Relaxed surfaces of InSe (C2/m)

Miller indices refer to the conventional cell with roughly a = 22.2 Å, b = 4.0 Å, c = 20.6 Å, beta = 119.2°. A slab's termination, or an adsorbate's site, needn't be the most stable one. Unless it was free, the lattice is the bulk crystal's, which may come from another functional.

A (20-1) slab (12 In and 12 Se atoms), relaxed in r2SCAN+rVV10:
24
Lattice="4.0198 0 0 2.0099 18.1025 0 0 0 24.5392" pbc="T T F"
Se 4.021 6.898 6.409
In 2.011 7.883 7.555
In 2.011 10.4 8.86
Se 2.01 14.984 9.414
Se 4.021 3.827 9.547
Se 2.009 0.344 9.659
Se 2.01 7.548 10.286
Se 4.022 11.305 10.313
In 4.02 13.922 10.765
In 2.011 2.701 10.867
In 2.009 17.223 10.869
In 4.02 6.02 11.003
In 4.019 13.862 13.536
In 2.011 2.66 13.67
In 2.009 17.181 13.672
In 4.02 5.96 13.774
Se 4.018 8.577 14.226
Se 2.009 12.335 14.253
Se 4.021 1.436 14.88
Se 4.018 16.056 14.993
Se 2.01 4.899 15.125
In 2.008 9.482 15.679
In 2.009 12 16.984
Se 4.019 12.984 18.13

A (10-1) slab (24 In and 24 Se atoms), relaxed in r2SCAN+rVV10:
48
Lattice="4.0198 0 0 0 21.6975 0 0 0 32.7779" pbc="T T F"
Se 0 7.993 6.765
In 2.01 7.052 7.983
Se 2.01 4.361 8.084
In 0 4.111 9.747
Se 2.01 10.642 9.679
Se 0 1.424 9.823
Se 2.01 16.25 9.999
In 0 14.516 10.154
In 2.01 7.993 10.631
In 0 11.752 10.833
Se 2.01 19.957 11.115
In 2.01 0.943 11.434
In 0 5.359 12.259
Se 0 8.006 12.418
In 2.01 15.859 12.684
In 0 19.681 12.776
Se 0 11.582 13.464
Se 0 17.166 13.727
In 2.01 13.278 13.778
In 2.01 2.236 13.926
Se 2.01 4.855 13.934
In 0 20.932 15.244
Se 0 1.808 15.64
Se 2.01 14.124 16.263
Se 2.01 19.772 16.515
Se 0 10.39 17.138
In 0 12.964 17.534
Se 2.01 7.344 18.843
In 2.01 9.963 18.852
In 2.01 20.619 18.999
Se 0 16.73 19.051
Se 0 0.616 19.314
In 0 14.215 20.002
In 2.01 18.037 20.094
Se 0 4.192 20.36
In 0 6.84 20.519
In 2.01 11.256 21.344
Se 2.01 13.939 21.663
In 0 0.446 21.945
In 2.01 4.206 22.147
In 0 19.38 22.624
Se 2.01 17.646 22.779
In 0 8.088 23.031
Se 0 10.775 22.954
Se 2.01 1.557 23.099
Se 2.01 7.837 24.694
In 2.01 5.146 24.795
Se 0 4.205 26.013

A (100) slab (24 In and 24 Se atoms), relaxed in r2SCAN+rVV10:
48
Lattice="4.0198 0 0 0 20.6838 0 0 0 33.3975" pbc="T T F"
Se 0 11.102 7.348
Se 2.01 2.307 7.936
In 2.01 9.631 8.217
In 0 1.965 9.442
Se 0 6.031 9.412
Se 2.01 13.752 9.573
In 0 12.103 9.891
In 2.01 7.497 10.067
Se 0 20.214 10.623
In 0 4.033 11.359
Se 0 16.532 11.509
In 2.01 14.897 12.001
In 0 10.346 12.086
In 2.01 0.15 12.19
Se 2.01 8.637 12.429
Se 2.01 4.908 12.932
In 2.01 2.414 13.808
In 0 17.478 13.993
In 2.01 13.208 14.24
Se 2.01 19.131 14.271
Se 0 11.473 14.455
Se 0 2.119 15.494
In 0 15.799 16.207
Se 2.01 5.799 16.687
Se 2.01 14.13 16.71
In 0 4.129 17.191
Se 0 17.81 17.903
Se 0 8.456 18.943
Se 2.01 0.798 19.127
In 2.01 6.721 19.158
In 0 2.451 19.405
In 2.01 17.515 19.59
Se 2.01 15.021 20.466
Se 2.01 11.292 20.968
In 2.01 19.779 21.208
In 0 9.583 21.311
In 2.01 5.032 21.396
Se 0 3.397 21.888
In 0 15.896 22.038
Se 0 20.399 22.774
In 2.01 12.432 23.331
In 0 7.825 23.507
Se 2.01 6.177 23.824
Se 0 13.897 23.986
In 0 17.964 23.955
In 2.01 10.298 25.181
Se 2.01 17.621 25.461
Se 0 8.827 26.05

A (40-3) slab (24 In and 24 Se atoms), relaxed in r2SCAN+rVV10 with the first 24 atoms held:
48
Lattice="4.0198 0 0 2.0099 38.4105 0 0 0 27.9469" pbc="T T F"
In 4.02 3.915 11.451
In 4.02 10.778 11.848
Se 2.01 15.076 11.82
In 2.01 0.439 12.187
Se 4.02 6.392 12.427
Se 2.01 25.149 12.359
Se 4.02 28.973 12.365
In 2.01 35.618 12.738
Se 2.01 2.984 12.897
Se 4.02 21.809 13.194
In 2.01 27.585 13.354
Se 2.01 18.401 13.665
Se 4.02 34.231 13.726
Se 2.01 38.054 13.732
In 4.02 24.354 13.905
In 2.01 14.015 14.244
Se 4.02 9.717 14.271
In 2.01 20.878 14.641
In 2.01 11.315 14.933
In 4.02 17.681 15.222
Se 4.02 15.058 15.587
Se 2.01 30.803 15.694
In 2.01 28.179 16.059
In 4.02 34.546 16.348
Se 4.02 8.014 6.913
Se 2.01 4.242 7.184
In 2.01 6.877 7.946
Se 4.02 0.9 7.967
Se 4.02 35.87 8.345
In 4.02 3.547 8.685
In 2.01 0.059 9.394
In 2.01 35.536 9.961
Se 2.01 9.792 10.547
In 2.01 7.014 10.753
In 4.02 13.463 11.528
In 4.02 24.981 16.641
Se 2.01 36.155 16.894
In 4.02 31.827 16.981
In 2.01 21.461 17.37
Se 4.02 27.487 17.636
In 4.02 18.112 18.021
Se 2.01 24.026 18.072
Se 2.01 16.769 18.816
Se 4.02 20.629 18.857
Se 4.02 31.085 19.55
In 2.01 35.71 19.565
In 2.01 32.848 19.689
Se 4.02 36.736 20.685
